Relaxed point defects in ZnTiO3 (R-3)

Each is one defect in a periodic cell, named by the atoms that it adds and removes. Nearby atoms may have rearranged, and its site needn't be the most stable one. Unless it was free, the lattice is the bulk crystal's, which may come from another functional.

One Zn vacancy (O48Ti16Zn15), relaxed in r2SCAN:
79
Lattice="5.0711 8.7834 0 5.0711 -8.7834 0 0 5.8556 -9.2493" pbc="T T T"
Zn 7.561 4.375 -8.955
Zn 2.506 4.4 -8.858
Zn 5.08 8.831 -8.856
Zn 5.055 0.001 -8.815
O 3.191 -0.028 -8.055
O 8.6 2.888 -8.09
O 5.747 4.358 -8.055
O 8.413 6.018 -8.111
O 6.016 7.228 -8.079
O 5.925 1.675 -8.029
O 3.524 2.865 -8.034
O 0.735 4.415 -7.956
O 3.249 8.786 -7.978
O 5.935 10.465 -8.038
O 6.054 -1.54 -7.916
O 3.318 6.032 -7.94
Ti 4.902 -2.882 -7.159
Ti 2.546 1.508 -7.226
Ti 7.606 1.603 -7.194
Ti 5.049 5.855 -7.21
Ti 7.516 7.389 -6.69
Ti 2.6 7.506 -6.678
Ti 5.12 11.786 -6.658
Ti 5.051 2.955 -6.627
O 4.114 -1.55 -5.961
O 6.757 2.861 -5.851
O 9.431 4.505 -5.908
O 6.594 5.964 -5.86
O 4.097 10.42 -5.851
O 6.903 0.192 -5.83
O 4.101 1.56 -5.837
O 1.707 2.828 -5.829
O 4.319 4.487 -5.836
O 4.237 7.231 -5.846
O 6.879 8.909 -5.833
O 6.645 -2.496 -5.36
Zn 5.053 -0.088 -5.016
Zn 7.717 4.472 -4.97
Zn 5.049 8.86 -4.983
Zn 2.472 4.435 -4.886
Zn 5.145 5.858 -4.278
Zn 2.559 1.427 -4.241
Zn 7.58 1.458 -4.217
O 6.318 -1.75 -4.147
O 3.109 -3.075 -3.386
O 3.616 -0.164 -3.42
O 8.602 -0.115 -3.429
O 5.747 1.313 -3.365
O 0.724 1.353 -3.391
O 3.406 2.998 -3.353
O 8.463 3.056 -3.404
O 6.032 4.255 -3.422
O 3.367 5.69 -3.377
O 5.957 7.473 -3.406
O 6.164 -4.634 -3.344
Ti 7.688 -1.572 -2.685
Ti 5.074 -5.865 -2.594
Ti 2.558 -1.562 -2.605
Ti 5.095 2.947 -2.592
Ti 4.939 0.095 -1.954
Ti 2.506 4.291 -1.989
Ti 7.624 4.373 -2.018
Ti 5.102 8.765 -2.031
O 6.691 -0.267 -1.396
O 6.894 -2.882 -1.284
O 4.091 7.359 -1.268
O 4.216 -4.581 -1.205
O 4.086 -1.411 -1.224
O 1.682 -0.193 -1.19
O 9.442 1.49 -1.202
O 6.62 2.965 -1.223
O 4.238 4.167 -1.193
O 6.903 5.897 -1.185
O 4.298 1.513 -1.102
O 1.533 2.983 -1.104
Zn 7.585 1.395 -0.465
Zn 5.072 -2.944 -0.395
Zn 5.057 5.836 -0.393
Zn 2.438 1.413 -0.292
